Relaxed structures from a DFT study of these cases:
- (ethylcyclopentadienyl)(pyrrolyl)ruthenium adsorbed on bare Ru(0001)
- the reaction Ru(EtCp)(NC4H4) → Ru(EtCp)* + NC4H4* (Ru(EtCp)(NC4H4) = (ethylcyclopentadienyl)(pyrrolyl)ruthenium) on bare Ru(0001)
- the reaction Ru(EtCp)(NC4H4) → C11H12NRu* + H* (by C-H scission; Ru(EtCp)(NC4H4) = (ethylcyclopentadienyl)(pyrrolyl)ruthenium) on bare Ru(0001)

They can include metastable forms and reference structures, such as a clean host or a free molecule. Learned potentials proposed many of the starting structures, and made any amorphous part.

A slab (C11H13NRu65), relaxed in r2SCAN+rVV10 with the first 32 atoms held:
90
Lattice="10.788 0 0 -5.394 9.3427 0 0 0 27.5" pbc="T T F"
Ru 0 1.557 6
Ru 2.697 1.557 6
Ru 5.394 1.557 6
Ru 8.091 1.557 6
Ru -1.348 3.893 6
Ru 1.348 3.893 6
Ru 4.045 3.893 6
Ru 6.743 3.893 6
Ru -2.697 6.228 6
Ru 0 6.228 6
Ru 2.697 6.228 6
Ru 5.394 6.228 6
Ru -4.045 8.564 6
Ru -1.348 8.564 6
Ru 1.348 8.564 6
Ru 4.045 8.564 6
Ru 1.348 0.779 8.126
Ru 4.045 0.779 8.126
Ru 6.743 0.779 8.126
Ru 9.44 0.779 8.126
Ru 0 3.114 8.126
Ru 2.697 3.114 8.126
Ru 5.394 3.114 8.126
Ru 8.091 3.114 8.126
Ru -1.348 5.45 8.126
Ru 1.348 5.45 8.126
Ru 4.045 5.45 8.126
Ru 6.743 5.45 8.126
Ru -2.697 7.786 8.126
Ru 0 7.786 8.126
Ru 2.697 7.786 8.126
Ru 5.394 7.786 8.126
Ru 1.346 3.893 10.248
Ru 6.74 3.893 10.249
Ru 2.693 6.229 10.249
Ru -1.35 8.567 10.248
Ru 4.045 8.566 10.245
Ru -0.001 1.56 10.251
Ru 2.694 1.558 10.255
Ru 5.392 1.557 10.254
Ru 8.091 1.558 10.257
Ru -1.349 3.893 10.258
Ru 4.041 3.894 10.26
Ru -2.698 6.231 10.255
Ru 0 6.23 10.254
Ru 5.39 6.229 10.258
Ru -4.047 8.57 10.255
Ru 1.347 8.565 10.251
Ru 4.075 0.785 12.291
Ru 6.739 0.775 12.306
Ru 9.407 0.784 12.294
Ru -0.021 3.142 12.298
Ru 2.702 3.119 12.311
Ru 5.396 3.111 12.302
Ru 8.091 3.113 12.305
Ru -1.345 5.451 12.308
Ru 1.336 5.459 12.3
Ru 4.048 5.469 12.299
Ru 6.739 5.455 12.303
Ru -2.692 7.757 12.294
Ru -0.003 7.789 12.306
Ru 2.698 7.788 12.306
Ru 5.38 7.757 12.296
Ru 1.349 0.776 12.364
N 1.312 0.67 14.487
H 3.039 4.308 14.551
H -0.665 1.42 14.887
H -2.2 9.039 14.865
H 5.175 2.538 14.966
C 2.267 0.052 15.293
C 0.221 0.958 15.303
C 2.835 3.964 15.562
H 5.799 4.891 15.553
H 7.12 3.772 15.878
H 0.758 4.71 15.907
C 5.152 2.872 16.014
Ru 1.925 2.035 16.107
C 6.109 4.053 16.183
C 1.627 4.19 16.283
C 3.75 3.232 16.38
C 0.46 0.478 16.614
H 5.483 2.02 16.614
C -3.633 9.245 16.608
H 6.138 4.396 17.22
H -0.226 0.535 17.444
H -3.122 8.772 17.431
C 3.091 3.013 17.634
C 1.786 3.603 17.575
H 1.052 3.597 18.367
H 3.511 2.485 18.478

A slab (C11H13NRu65), relaxed in r2SCAN+rVV10 with the first 32 atoms held:
90
Lattice="10.788 0 0 -5.394 9.3427 0 0 0 27.5" pbc="T T F"
Ru 0 1.557 6
Ru 2.697 1.557 6
Ru 5.394 1.557 6
Ru 8.091 1.557 6
Ru -1.348 3.893 6
Ru 1.348 3.893 6
Ru 4.045 3.893 6
Ru 6.743 3.893 6
Ru -2.697 6.228 6
Ru 0 6.228 6
Ru 2.697 6.228 6
Ru 5.394 6.228 6
Ru -4.045 8.564 6
Ru -1.348 8.564 6
Ru 1.348 8.564 6
Ru 4.045 8.564 6
Ru 1.348 0.779 8.126
Ru 4.045 0.779 8.126
Ru 6.743 0.779 8.126
Ru 9.44 0.779 8.126
Ru 0 3.114 8.126
Ru 2.697 3.114 8.126
Ru 5.394 3.114 8.126
Ru 8.091 3.114 8.126
Ru -1.348 5.45 8.126
Ru 1.348 5.45 8.126
Ru 4.045 5.45 8.126
Ru 6.743 5.45 8.126
Ru -2.697 7.786 8.126
Ru 0 7.786 8.126
Ru 2.697 7.786 8.126
Ru 5.394 7.786 8.126
Ru 8.092 1.547 10.235
Ru -0.001 1.552 10.232
Ru -1.363 3.893 10.198
Ru 1.349 3.903 10.246
Ru 6.728 3.901 10.242
Ru 2.705 6.227 10.246
Ru 2.696 1.572 10.261
Ru 5.389 1.565 10.252
Ru 4.041 3.895 10.254
Ru -2.7 6.232 10.262
Ru 0.011 6.233 10.266
Ru 5.398 6.232 10.264
Ru -4.04 8.555 10.264
Ru -1.357 8.572 10.258
Ru 1.342 8.57 10.257
Ru 4.049 8.565 10.259
Ru 1.34 0.772 12.306
Ru 4.054 0.8 12.304
Ru 6.73 0.779 12.294
Ru 9.453 0.77 12.293
Ru -0.038 3.068 12.267
Ru 5.356 3.1 12.298
Ru 8.086 3.105 12.304
Ru 1.374 5.532 12.34
Ru 4.05 5.47 12.295
Ru -2.698 7.82 12.302
Ru 0.023 7.832 12.298
Ru 2.686 7.775 12.299
Ru 5.369 7.807 12.303
Ru 2.667 3.134 12.355
Ru -1.313 5.486 12.373
Ru 6.74 5.474 12.427
C 8.394 3.631 14.342
N -1.284 4.565 14.342
Ru 0.78 3.877 14.401
C 7.171 4.415 14.481
C -3.269 5.798 14.528
C -1.802 5.854 14.459
H 1.997 0.761 14.866
H 8.558 2.727 14.922
H 3.637 3.115 14.876
H 6.26 4.001 14.891
H -1.192 6.636 14.894
H 6.925 6.561 15.015
C 2.726 3.453 15.353
H 2.945 5.687 15.368
C 2.386 4.812 15.665
C 1.709 1.104 15.871
C 1.704 2.597 15.894
H 0.696 0.732 16.047
C 1.174 4.808 16.398
C 0.746 3.446 16.537
H 3.711 0.831 16.663
H 0.65 5.682 16.753
C 2.69 0.516 16.887
H -2.733 8.767 16.856
H -0.149 3.106 17.039
H 2.451 0.836 17.903

A slab (C11H13NRu65), relaxed in r2SCAN+rVV10 with the first 32 atoms held:
90
Lattice="10.788 0 0 -5.394 9.3427 0 0 0 27.5" pbc="T T F"
Ru 0 1.557 6
Ru 2.697 1.557 6
Ru 5.394 1.557 6
Ru 8.091 1.557 6
Ru -1.348 3.893 6
Ru 1.348 3.893 6
Ru 4.045 3.893 6
Ru 6.743 3.893 6
Ru -2.697 6.228 6
Ru 0 6.228 6
Ru 2.697 6.228 6
Ru 5.394 6.228 6
Ru -4.045 8.564 6
Ru -1.348 8.564 6
Ru 1.348 8.564 6
Ru 4.045 8.564 6
Ru 1.348 0.779 8.126
Ru 4.045 0.779 8.126
Ru 6.743 0.779 8.126
Ru 9.44 0.779 8.126
Ru 0 3.114 8.126
Ru 2.697 3.114 8.126
Ru 5.394 3.114 8.126
Ru 8.091 3.114 8.126
Ru -1.348 5.45 8.126
Ru 1.348 5.45 8.126
Ru 4.045 5.45 8.126
Ru 6.743 5.45 8.126
Ru -2.697 7.786 8.126
Ru 0 7.786 8.126
Ru 2.697 7.786 8.126
Ru 5.394 7.786 8.126
Ru -0.005 1.567 10.244
Ru 2.687 1.556 10.245
Ru 5.394 1.561 10.239
Ru 0 6.215 10.241
Ru -1.341 8.557 10.203
Ru 1.354 8.575 10.238
Ru 8.084 1.564 10.258
Ru -1.355 3.899 10.267
Ru 1.35 3.891 10.255
Ru 4.032 3.889 10.261
Ru 6.747 3.906 10.262
Ru -2.7 6.227 10.263
Ru 2.689 6.225 10.253
Ru 5.389 6.222 10.256
Ru -4.058 8.573 10.261
Ru 4.041 8.559 10.256
Ru 1.262 0.759 12.33
Ru 4.081 0.786 12.279
Ru 6.741 0.798 12.292
Ru 9.444 0.781 12.297
Ru -0.02 3.117 12.295
Ru 5.397 3.118 12.309
Ru 8.087 3.088 12.302
Ru 1.377 5.427 12.3
Ru 6.71 5.441 12.297
Ru 4.014 5.45 12.304
Ru 0.009 7.795 12.308
Ru 2.702 7.784 12.295
Ru 5.339 7.788 12.296
Ru 2.696 3.088 12.354
Ru -1.371 5.446 12.424
Ru -2.75 7.804 12.365
C -0.602 7.86 14.343
N -1.978 8.319 14.332
Ru 2.893 1.088 14.422
C -2.806 7.203 14.45
C -1.993 5.981 14.522
C -0.63 6.411 14.475
H 5.774 2.993 14.798
H 0.202 5.846 14.876
H -3.792 7.315 14.885
H 0.085 8.476 14.916
H 0.357 2.482 15.005
H -2.326 5.084 15.026
H 2.617 3.945 15.17
C 1.28 2.173 15.477
H 4.966 4.411 15.479
C 2.486 2.942 15.55
C 5.553 3.525 15.733
C 1.494 0.931 16.139
H 0.77 0.139 16.245
H 6.505 3.857 16.153
C 3.462 2.176 16.275
C 2.843 0.937 16.617
C 4.825 2.608 16.704
H 5.43 1.718 16.902
H 3.337 0.125 17.131
H 4.714 3.122 17.669

A slab (C11H13NRu65), relaxed in r2SCAN+rVV10 with the first 32 atoms held:
90
Lattice="10.788 0 0 -5.394 9.3427 0 0 0 27.5" pbc="T T F"
Ru 0 1.557 6
Ru 2.697 1.557 6
Ru 5.394 1.557 6
Ru 8.091 1.557 6
Ru -1.348 3.893 6
Ru 1.348 3.893 6
Ru 4.045 3.893 6
Ru 6.743 3.893 6
Ru -2.697 6.228 6
Ru 0 6.228 6
Ru 2.697 6.228 6
Ru 5.394 6.228 6
Ru -4.045 8.564 6
Ru -1.348 8.564 6
Ru 1.348 8.564 6
Ru 4.045 8.564 6
Ru 1.348 0.779 8.126
Ru 4.045 0.779 8.126
Ru 6.743 0.779 8.126
Ru 9.44 0.779 8.126
Ru 0 3.114 8.126
Ru 2.697 3.114 8.126
Ru 5.394 3.114 8.126
Ru 8.091 3.114 8.126
Ru -1.348 5.45 8.126
Ru 1.348 5.45 8.126
Ru 4.045 5.45 8.126
Ru 6.743 5.45 8.126
Ru -2.697 7.786 8.126
Ru 0 7.786 8.126
Ru 2.697 7.786 8.126
Ru 5.394 7.786 8.126
Ru 5.394 1.548 10.246
Ru 8.089 1.549 10.242
Ru -1.343 3.897 10.244
Ru 1.343 3.893 10.23
Ru 4.038 3.888 10.249
Ru -2.708 6.237 10.229
Ru 5.406 6.235 10.225
Ru -1.351 8.557 10.248
Ru 4.045 8.558 10.244
Ru 0.001 1.571 10.253
Ru 2.693 1.57 10.255
Ru 6.738 3.886 10.268
Ru -0.008 6.225 10.273
Ru 2.694 6.226 10.251
Ru -4.049 8.564 10.256
Ru 1.347 8.562 10.256
Ru 4.046 0.726 12.287
Ru 9.436 0.721 12.288
Ru 1.341 0.756 12.293
Ru 6.744 0.75 12.292
Ru 5.395 3.087 12.32
Ru 8.096 3.08 12.321
Ru 1.357 5.466 12.322
Ru 6.739 5.475 12.28
Ru -2.715 7.791 12.287
Ru 0.014 7.801 12.299
Ru 2.677 7.808 12.292
Ru 5.414 7.799 12.288
Ru -0.019 3.075 12.435
Ru 2.739 3.065 12.408
Ru -1.383 5.51 12.358
Ru 4.04 5.495 12.353
C -1.309 3.431 14.112
H 4.513 5.597 14.076
H 5.038 3.031 14.215
H 8.363 3.065 14.175
C 3.915 3.336 14.204
C 3.659 4.793 14.334
N -1.207 4.857 14.253
Ru 1.406 3.941 14.583
H 2.817 0.717 14.82
C -0.48 2.868 15.198
C 3.133 2.758 15.335
C -0.434 5.136 15.345
H 5.229 0.915 15.412
H -0.483 1.818 15.456
C 3.003 5.065 15.581
H -0.27 6.162 15.643
C 3.109 1.31 15.698
H 2.831 6.052 15.986
C -0.14 3.946 16.072
C 4.472 0.824 16.197
C 2.786 3.818 16.235
H 2.342 1.14 16.46
H -0.976 9.112 16.475
H 4.806 1.395 17.066
H 0.173 3.887 17.102
H 2.416 3.685 17.243

A slab (C11H13NRu65), relaxed in r2SCAN+rVV10 with the first 32 atoms held:
90
Lattice="10.788 0 0 -5.394 9.3427 0 0 0 27.5" pbc="T T F"
Ru 0 1.557 6
Ru 2.697 1.557 6
Ru 5.394 1.557 6
Ru 8.091 1.557 6
Ru -1.348 3.893 6
Ru 1.348 3.893 6
Ru 4.045 3.893 6
Ru 6.743 3.893 6
Ru -2.697 6.228 6
Ru 0 6.228 6
Ru 2.697 6.228 6
Ru 5.394 6.228 6
Ru -4.045 8.564 6
Ru -1.348 8.564 6
Ru 1.348 8.564 6
Ru 4.045 8.564 6
Ru 1.348 0.779 8.126
Ru 4.045 0.779 8.126
Ru 6.743 0.779 8.126
Ru 9.44 0.779 8.126
Ru 0 3.114 8.126
Ru 2.697 3.114 8.126
Ru 5.394 3.114 8.126
Ru 8.091 3.114 8.126
Ru -1.348 5.45 8.126
Ru 1.348 5.45 8.126
Ru 4.045 5.45 8.126
Ru 6.743 5.45 8.126
Ru -2.697 7.786 8.126
Ru 0 7.786 8.126
Ru 2.697 7.786 8.126
Ru 5.394 7.786 8.126
Ru 1.345 3.893 10.245
Ru 6.74 3.894 10.249
Ru -1.352 8.565 10.249
Ru 4.044 8.565 10.247
Ru 0.001 1.557 10.257
Ru 2.694 1.555 10.251
Ru 5.39 1.557 10.258
Ru 8.09 1.557 10.255
Ru -1.349 3.895 10.257
Ru 4.043 3.895 10.256
Ru -2.699 6.233 10.261
Ru -0.001 6.231 10.25
Ru 2.694 6.23 10.252
Ru 5.391 6.23 10.254
Ru -4.047 8.567 10.253
Ru 1.346 8.564 10.252
Ru 4.07 0.783 12.299
Ru 6.738 0.777 12.307
Ru 9.405 0.786 12.296
Ru -0.026 3.142 12.297
Ru 2.714 3.14 12.291
Ru 5.386 3.114 12.304
Ru 8.092 3.113 12.303
Ru -1.341 5.446 12.302
Ru 1.344 5.448 12.306
Ru 4.036 5.456 12.305
Ru 6.735 5.45 12.304
Ru -2.7 7.774 12.307
Ru 0.002 7.788 12.301
Ru 2.697 7.788 12.306
Ru 5.378 7.76 12.291
Ru 1.343 0.78 12.366
N 1.298 0.879 14.49
H 2.791 2.388 14.848
H -2.131 6.665 14.796
H 5.05 8.899 14.912
H 6.906 5.105 15.218
H -0.33 8.624 15.163
C 0.365 0.264 15.321
C 2.013 1.772 15.282
H 5.751 6.427 15.365
C -2.012 7.246 15.704
C 6.215 5.6 15.908
C -1.05 8.285 15.896
Ru -3.054 9.14 16.116
H 5.435 4.877 16.154
C 0.451 0.804 16.626
C 1.501 1.765 16.603
C -2.788 7.105 16.893
C 6.931 6.093 17.158
C -1.22 8.796 17.215
H 1.842 2.383 17.417
H -0.174 0.537 17.463
H 4.742 0.254 17.664
H 7.395 5.241 17.671
C -2.299 8.079 17.825
H 6.213 6.518 17.866
H -2.68 8.235 18.824

A slab (C11H13NRu65), relaxed in r2SCAN+rVV10 with the first 32 atoms held:
90
Lattice="10.788 0 0 -5.394 9.3427 0 0 0 27.5" pbc="T T F"
Ru 0 1.557 6
Ru 2.697 1.557 6
Ru 5.394 1.557 6
Ru 8.091 1.557 6
Ru -1.348 3.893 6
Ru 1.348 3.893 6
Ru 4.045 3.893 6
Ru 6.743 3.893 6
Ru -2.697 6.228 6
Ru 0 6.228 6
Ru 2.697 6.228 6
Ru 5.394 6.228 6
Ru -4.045 8.564 6
Ru -1.348 8.564 6
Ru 1.348 8.564 6
Ru 4.045 8.564 6
Ru 1.348 0.779 8.126
Ru 4.045 0.779 8.126
Ru 6.743 0.779 8.126
Ru 9.44 0.779 8.126
Ru 0 3.114 8.126
Ru 2.697 3.114 8.126
Ru 5.394 3.114 8.126
Ru 8.091 3.114 8.126
Ru -1.348 5.45 8.126
Ru 1.348 5.45 8.126
Ru 4.045 5.45 8.126
Ru 6.743 5.45 8.126
Ru -2.697 7.786 8.126
Ru 0 7.786 8.126
Ru 2.697 7.786 8.126
Ru 5.394 7.786 8.126
Ru -1.353 3.896 10.247
Ru 4.043 3.895 10.245
Ru -4.048 8.565 10.245
Ru 1.346 8.565 10.248
Ru -0.001 1.558 10.251
Ru 2.694 1.559 10.252
Ru 5.391 1.557 10.255
Ru 8.09 1.562 10.26
Ru 1.347 3.893 10.252
Ru 6.743 3.896 10.252
Ru -2.699 6.228 10.251
Ru -0.004 6.228 10.26
Ru 2.696 6.229 10.257
Ru 5.395 6.228 10.257
Ru -1.351 8.566 10.256
Ru 4.045 8.566 10.258
Ru 1.344 0.776 12.306
Ru 4.039 0.783 12.308
Ru 6.734 0.783 12.304
Ru 9.443 0.776 12.304
Ru 0.005 3.118 12.298
Ru 2.697 3.118 12.307
Ru 5.381 3.083 12.289
Ru 8.086 3.097 12.303
Ru 1.346 5.448 12.307
Ru -1.327 5.462 12.301
Ru 4.01 5.46 12.296
Ru -2.681 7.811 12.291
Ru -0.006 7.787 12.306
Ru 2.698 7.784 12.303
Ru 5.37 7.812 12.297
Ru 6.74 5.45 12.363
N 6.688 5.465 14.489
H -0.806 3.099 14.657
H 5.373 3.799 14.855
H -2.999 7.269 14.909
H 8.29 1.159 14.996
C 5.902 4.638 15.288
C -3.619 6.479 15.312
C -1.118 3.372 15.66
H 6.105 1.76 16.049
H -0.042 5.298 16.008
C 8.209 1.27 16.085
Ru 7.905 4.609 16.13
H 6.442 0.035 16.19
C -0.713 4.535 16.373
H 8.859 0.494 16.51
C 6.769 1.026 16.511
C 8.771 2.603 16.46
C 5.834 5.159 16.603
C 6.639 6.333 16.618
H 5.27 4.741 17.421
H -3.97 6.994 17.451
H 6.648 1.089 17.595
C -1.362 4.498 17.645
C 8.619 3.314 17.696
H -1.273 5.236 18.427
H 8 3.012 18.528

A slab (C11H13NRu65), relaxed in r2SCAN+rVV10 with the first 32 atoms held:
90
Lattice="10.788 0 0 -5.394 9.3427 0 0 0 27.5" pbc="T T F"
Ru 0 1.557 6
Ru 2.697 1.557 6
Ru 5.394 1.557 6
Ru 8.091 1.557 6
Ru -1.348 3.893 6
Ru 1.348 3.893 6
Ru 4.045 3.893 6
Ru 6.743 3.893 6
Ru -2.697 6.228 6
Ru 0 6.228 6
Ru 2.697 6.228 6
Ru 5.394 6.228 6
Ru -4.045 8.564 6
Ru -1.348 8.564 6
Ru 1.348 8.564 6
Ru 4.045 8.564 6
Ru 1.348 0.779 8.126
Ru 4.045 0.779 8.126
Ru 6.743 0.779 8.126
Ru 9.44 0.779 8.126
Ru 0 3.114 8.126
Ru 2.697 3.114 8.126
Ru 5.394 3.114 8.126
Ru 8.091 3.114 8.126
Ru -1.348 5.45 8.126
Ru 1.348 5.45 8.126
Ru 4.045 5.45 8.126
Ru 6.743 5.45 8.126
Ru -2.697 7.786 8.126
Ru 0 7.786 8.126
Ru 2.697 7.786 8.126
Ru 5.394 7.786 8.126
Ru 2.684 1.543 10.22
Ru 4.045 3.902 10.226
Ru 6.74 3.887 10.244
Ru -2.706 6.234 10.249
Ru -0.013 6.23 10.238
Ru -1.353 8.566 10.246
Ru 0.003 1.571 10.272
Ru 5.387 1.557 10.253
Ru 8.094 1.557 10.264
Ru -1.345 3.894 10.256
Ru 1.344 3.896 10.257
Ru 2.695 6.222 10.259
Ru 5.388 6.231 10.257
Ru -4.052 8.563 10.253
Ru 1.348 8.566 10.257
Ru 4.043 8.572 10.258
Ru 1.347 0.79 12.301
Ru 4.045 0.798 12.297
Ru 6.735 0.783 12.301
Ru 9.451 0.804 12.313
Ru 2.83 3.021 12.338
Ru 5.372 3.082 12.29
Ru 8.096 3.074 12.302
Ru 4.011 5.439 12.312
Ru 6.694 5.432 12.336
Ru -1.352 5.463 12.331
Ru 1.333 5.598 12.343
Ru 0.034 7.812 12.287
Ru 2.691 7.785 12.303
Ru 5.35 7.812 12.291
Ru -0.071 3.072 12.367
Ru -2.716 7.799 12.38
Ru 1.669 3.968 14.129
C 7.803 5.018 14.405
N -1.779 5.7 14.386
C 6.693 5.906 14.513
C -2.104 7.066 14.457
C -3.511 7.246 14.536
H 7.8 3.954 14.635
H -1.346 7.763 14.794
H 5.732 5.656 14.94
H -4.011 8.113 14.944
H 3.3 0.873 15.29
H 0.813 0.997 15.662
H 0.25 5.995 15.78
C 0.873 5.129 15.922
H 2.937 5.971 15.876
H -0.615 3.467 15.977
C 0.416 3.786 16.002
C 2.292 5.109 15.957
C 1.552 2.924 16.148
H 3.735 3.405 16.15
C 2.713 3.749 16.102
C 2.875 0.774 16.295
C 1.513 1.446 16.376
H -2.596 9.056 16.534
H 3.577 1.217 17.004
H 1.08 1.275 17.37

A slab (C11H13NRu65), relaxed in r2SCAN+rVV10 with the first 32 atoms held:
90
Lattice="10.788 0 0 -5.394 9.3427 0 0 0 27.5" pbc="T T F"
Ru 0 1.557 6
Ru 2.697 1.557 6
Ru 5.394 1.557 6
Ru 8.091 1.557 6
Ru -1.348 3.893 6
Ru 1.348 3.893 6
Ru 4.045 3.893 6
Ru 6.743 3.893 6
Ru -2.697 6.228 6
Ru 0 6.228 6
Ru 2.697 6.228 6
Ru 5.394 6.228 6
Ru -4.045 8.564 6
Ru -1.348 8.564 6
Ru 1.348 8.564 6
Ru 4.045 8.564 6
Ru 1.348 0.779 8.126
Ru 4.045 0.779 8.126
Ru 6.743 0.779 8.126
Ru 9.44 0.779 8.126
Ru 0 3.114 8.126
Ru 2.697 3.114 8.126
Ru 5.394 3.114 8.126
Ru 8.091 3.114 8.126
Ru -1.348 5.45 8.126
Ru 1.348 5.45 8.126
Ru 4.045 5.45 8.126
Ru 6.743 5.45 8.126
Ru -2.697 7.786 8.126
Ru 0 7.786 8.126
Ru 2.697 7.786 8.126
Ru 5.394 7.786 8.126
Ru -0.007 1.564 10.244
Ru 2.691 1.584 10.232
Ru 5.401 1.563 10.228
Ru -1.353 3.898 10.242
Ru 1.348 3.9 10.238
Ru 4.041 3.899 10.239
Ru 6.746 3.904 10.244
Ru -2.698 6.218 10.23
Ru 8.089 1.556 10.261
Ru -0.008 6.232 10.255
Ru 2.695 6.218 10.259
Ru 5.399 6.23 10.251
Ru -4.047 8.565 10.253
Ru -1.346 8.569 10.256
Ru 1.349 8.569 10.257
Ru 4.04 8.568 10.252
Ru 1.346 0.747 12.292
Ru 4.019 0.793 12.285
Ru 6.748 0.776 12.292
Ru 9.426 0.779 12.29
Ru -0.02 3.11 12.274
Ru 5.399 3.098 12.273
Ru 8.095 3.093 12.283
Ru 1.354 5.465 12.312
Ru 4.023 5.463 12.311
Ru 0.049 7.788 12.299
Ru 2.697 7.786 12.299
Ru 5.334 7.783 12.284
Ru -1.331 5.446 12.42
Ru 6.719 5.451 12.402
Ru -2.688 7.824 12.394
Ru 2.689 3.069 12.511
H 2.696 4.671 13.416
C 2.659 2.189 14.433
H 5.317 2.827 14.372
C 6.963 6.428 14.444
N -2.65 7.228 14.42
Ru -2.473 9.331 14.445
C -2.023 4.978 14.541
C 7.303 5.051 14.533
C -1.545 6.314 14.46
H 0.473 1.624 14.605
H 6.047 6.89 14.791
H -0.609 6.685 14.855
H 6.241 0.571 14.988
C 1.484 1.538 14.993
H -1.471 4.155 14.973
H 6.674 4.3 14.981
C 3.732 1.827 15.35
C 5.115 2.373 15.365
C 6.224 1.397 15.709
H 7.201 1.886 15.681
H 5.119 3.221 16.064
C 1.828 0.81 16.173
C 3.214 0.993 16.401
H 6.088 0.969 16.705
H 1.148 0.215 16.765
H 3.785 0.589 17.223

A slab (C11H13NRu65), relaxed in r2SCAN+rVV10 with the first 32 atoms held:
90
Lattice="10.788 0 0 -5.394 9.3427 0 0 0 27.5" pbc="T T F"
Ru 0 1.557 6
Ru 2.697 1.557 6
Ru 5.394 1.557 6
Ru 8.091 1.557 6
Ru -1.348 3.893 6
Ru 1.348 3.893 6
Ru 4.045 3.893 6
Ru 6.743 3.893 6
Ru -2.697 6.228 6
Ru 0 6.228 6
Ru 2.697 6.228 6
Ru 5.394 6.228 6
Ru -4.045 8.564 6
Ru -1.348 8.564 6
Ru 1.348 8.564 6
Ru 4.045 8.564 6
Ru 1.348 0.779 8.126
Ru 4.045 0.779 8.126
Ru 6.743 0.779 8.126
Ru 9.44 0.779 8.126
Ru 0 3.114 8.126
Ru 2.697 3.114 8.126
Ru 5.394 3.114 8.126
Ru 8.091 3.114 8.126
Ru -1.348 5.45 8.126
Ru 1.348 5.45 8.126
Ru 4.045 5.45 8.126
Ru 6.743 5.45 8.126
Ru -2.697 7.786 8.126
Ru 0 7.786 8.126
Ru 2.697 7.786 8.126
Ru 5.394 7.786 8.126
Ru 1.344 3.864 10.234
Ru 6.74 3.898 10.245
Ru -0.004 6.231 10.231
Ru 2.697 6.233 10.232
Ru -0.011 1.565 10.25
Ru 2.705 1.563 10.252
Ru 5.392 1.558 10.253
Ru 8.088 1.557 10.255
Ru -1.345 3.9 10.259
Ru 4.041 3.901 10.258
Ru -2.698 6.237 10.251
Ru 5.391 6.236 10.253
Ru -4.048 8.561 10.268
Ru -1.352 8.565 10.254
Ru 1.347 8.566 10.254
Ru 4.042 8.565 10.257
Ru 1.347 0.771 12.306
Ru 4.03 0.801 12.295
Ru 6.736 0.815 12.296
Ru 9.451 0.801 12.297
Ru -0.089 3.091 12.34
Ru 2.783 3.09 12.336
Ru 5.378 3.122 12.299
Ru 8.097 3.125 12.297
Ru -1.385 5.447 12.296
Ru 4.079 5.449 12.295
Ru 1.343 5.464 12.307
Ru 6.739 5.452 12.299
Ru -2.729 7.796 12.3
Ru 5.417 7.795 12.3
Ru -0.028 7.812 12.414
Ru 2.713 7.813 12.422
N 1.329 5.944 14.31
Ru 1.345 3.858 14.361
C 0.18 6.799 14.391
C 2.476 6.801 14.397
C 0.591 8.157 14.529
C 2.063 8.159 14.533
H 9.577 1.386 14.85
H -0.736 6.363 14.773
H 3.392 6.367 14.781
H 1.464 0.859 14.882
H 0.001 8.92 15.017
H 2.648 8.92 15.031
H 8.637 3.705 15.108
C 1.452 1.833 15.357
H 3.626 2.366 15.476
C 2.601 2.608 15.711
C -1.104 1.944 15.795
C 0.279 2.501 15.842
H 7.592 2.483 15.828
C 8.567 2.966 15.914
C 2.148 3.751 16.421
C 0.717 3.693 16.489
H 9.601 1.199 16.598
H 2.771 4.543 16.808
H 8.6 3.494 16.87
H 0.076 4.431 16.947
